Relaxed structures from a DFT study of the aqueous cleavage of the Si-N bond of Si(NH2)3-N(CH3)2 (a cluster model of SiCN) by OH⁻; 3 further explicit waters

They can include metastable forms and fragments. Learned potentials proposed many of the starting structures.

The reactants' complex (2 C, 19 H, 4 N, 4 O and 1 Si atoms, charge -1, singlet), relaxed in B3LYP-D4 in a continuum of water:
30
pbc="F F F"
C -2.417 -1.356 -0.05
N -1.732 -0.129 0.362
C -2.612 0.758 1.127
Si -0.544 0.633 -0.657
N -1.334 1.785 -1.66
N 0.347 -0.665 -1.388
N 0.643 1.544 0.201
O 4.149 -0.482 0.472
O -0.032 -1.217 2.425
O 3.253 1.404 -1.133
O 1.981 -1.907 0.64
H -3.245 -1.161 -0.761
H -1.716 -2.059 -0.519
H -2.848 -1.858 0.833
H -2.978 0.241 2.031
H -3.494 1.083 0.542
H -2.067 1.657 1.45
H -2.234 1.544 -2.072
H -0.793 2.356 -2.308
H -0.178 -1.379 -1.892
H 1.118 -0.361 -1.985
H -0.627 -0.82 1.741
H 0.391 2.489 0.486
H 4.848 -1.009 0.057
H 0.759 -1.485 1.898
H 1.122 1.078 0.971
H 3.63 0.672 -0.539
H 2.349 1.546 -0.776
H 1.413 -1.539 -0.079
H 2.848 -1.363 0.583

The products' complex (2 C, 19 H, 4 N, 4 O and 1 Si atoms, charge -1, singlet), relaxed in B3LYP-D4 in a continuum of water:
30
pbc="F F F"
C -1.507 2.015 0.823
N -1.618 0.599 0.494
C -2.628 -0.096 1.284
Si 1.822 -0.317 -0.75
N 3.525 -0.577 -0.533
N 1.083 -1.018 -2.185
N 1.727 1.376 -1.1
O 1.044 -0.913 0.522
O -0.546 -2.954 0.198
O -1.599 -0.002 -2.197
O 1.128 0.269 2.843
H -2.45 2.534 0.583
H -0.703 2.476 0.229
H -1.291 2.195 1.897
H -2.456 -0.008 2.377
H -3.627 0.319 1.069
H -2.637 -1.164 1.022
H 3.822 -1.456 -0.112
H 4.164 -0.327 -1.286
H 1.535 -0.795 -3.072
H 0.934 -2.027 -2.152
H -1.686 0.254 -1.228
H 2.195 2.026 -0.47
H -0.708 0.141 0.624
H 0.062 -2.151 0.312
H -1.317 -2.61 -0.275
H 0.829 1.762 -1.383
H -0.676 -0.361 -2.252
H 0.477 0.983 2.788
H 1.101 -0.175 1.932

An intermediate (2 C, 19 H, 4 N, 4 O and 1 Si atoms, charge -1, singlet), relaxed in B3LYP-D4 in a continuum of water:
30
pbc="F F F"
C -1.679 -1.484 0.265
N -0.781 -0.358 0.518
C -1.587 0.719 1.1
Si 0.427 0.151 -0.89
N -0.916 0.716 -1.907
N 1.146 -1.467 -0.944
N 1.176 1.375 0.166
O -0.395 3.405 -1.025
O 0.625 -1.062 2.646
O 1.597 0.599 -2.215
O 2.951 -1.595 1.195
H -2.47 -1.249 -0.478
H -1.145 -2.372 -0.099
H -2.199 -1.779 1.196
H -0.976 1.596 1.347
H -2.073 0.378 2.033
H -2.4 1.059 0.425
H -1.862 0.412 -1.686
H -0.782 0.693 -2.915
H 0.602 -2.266 -0.632
H 1.604 -1.708 -1.82
H 0.092 -0.81 1.777
H 2.156 1.552 -0.042
H -0.794 2.626 -1.486
H 0.178 -1.844 3
H 1.077 1.258 1.172
H 0.253 2.907 -0.458
H 1.514 1.529 -2.466
H 2.413 -1.536 0.355
H 2.249 -1.442 1.867

An intermediate (2 C, 19 H, 4 N, 4 O and 1 Si atoms, charge -1, singlet), relaxed in B3LYP-D4 in a continuum of water:
30
pbc="F F F"
C -0.054 -1.729 -1.428
N 0.368 -0.776 -0.384
C 1.686 -1.187 0.143
Si 0.242 1.339 -0.857
N 1.48 1.048 -2.036
N 0.567 1.58 0.838
N -1.449 1.054 -1.289
O 0.214 3.049 -1.248
O 0.523 -0.814 3.603
O -1.339 -1.268 1.88
O -2.943 0.675 1.094
H 0.075 -2.767 -1.079
H -1.114 -1.594 -1.678
H 0.547 -1.59 -2.338
H 2.045 -0.461 0.881
H 2.42 -1.25 -0.673
H 1.617 -2.181 0.616
H 2.048 0.21 -2.068
H 1.98 1.843 -2.423
H 0.435 2.516 1.212
H 0.352 0.887 1.548
H -1.719 0.159 -1.685
H -1.835 1.782 -1.889
H -0.438 3.551 -0.741
H 1.342 -0.796 3.088
H -0.212 -1.024 2.916
H -1.68 -2.173 1.897
H -0.303 -0.898 0.406
H -2.465 0.912 0.258
H -2.391 -0.095 1.437
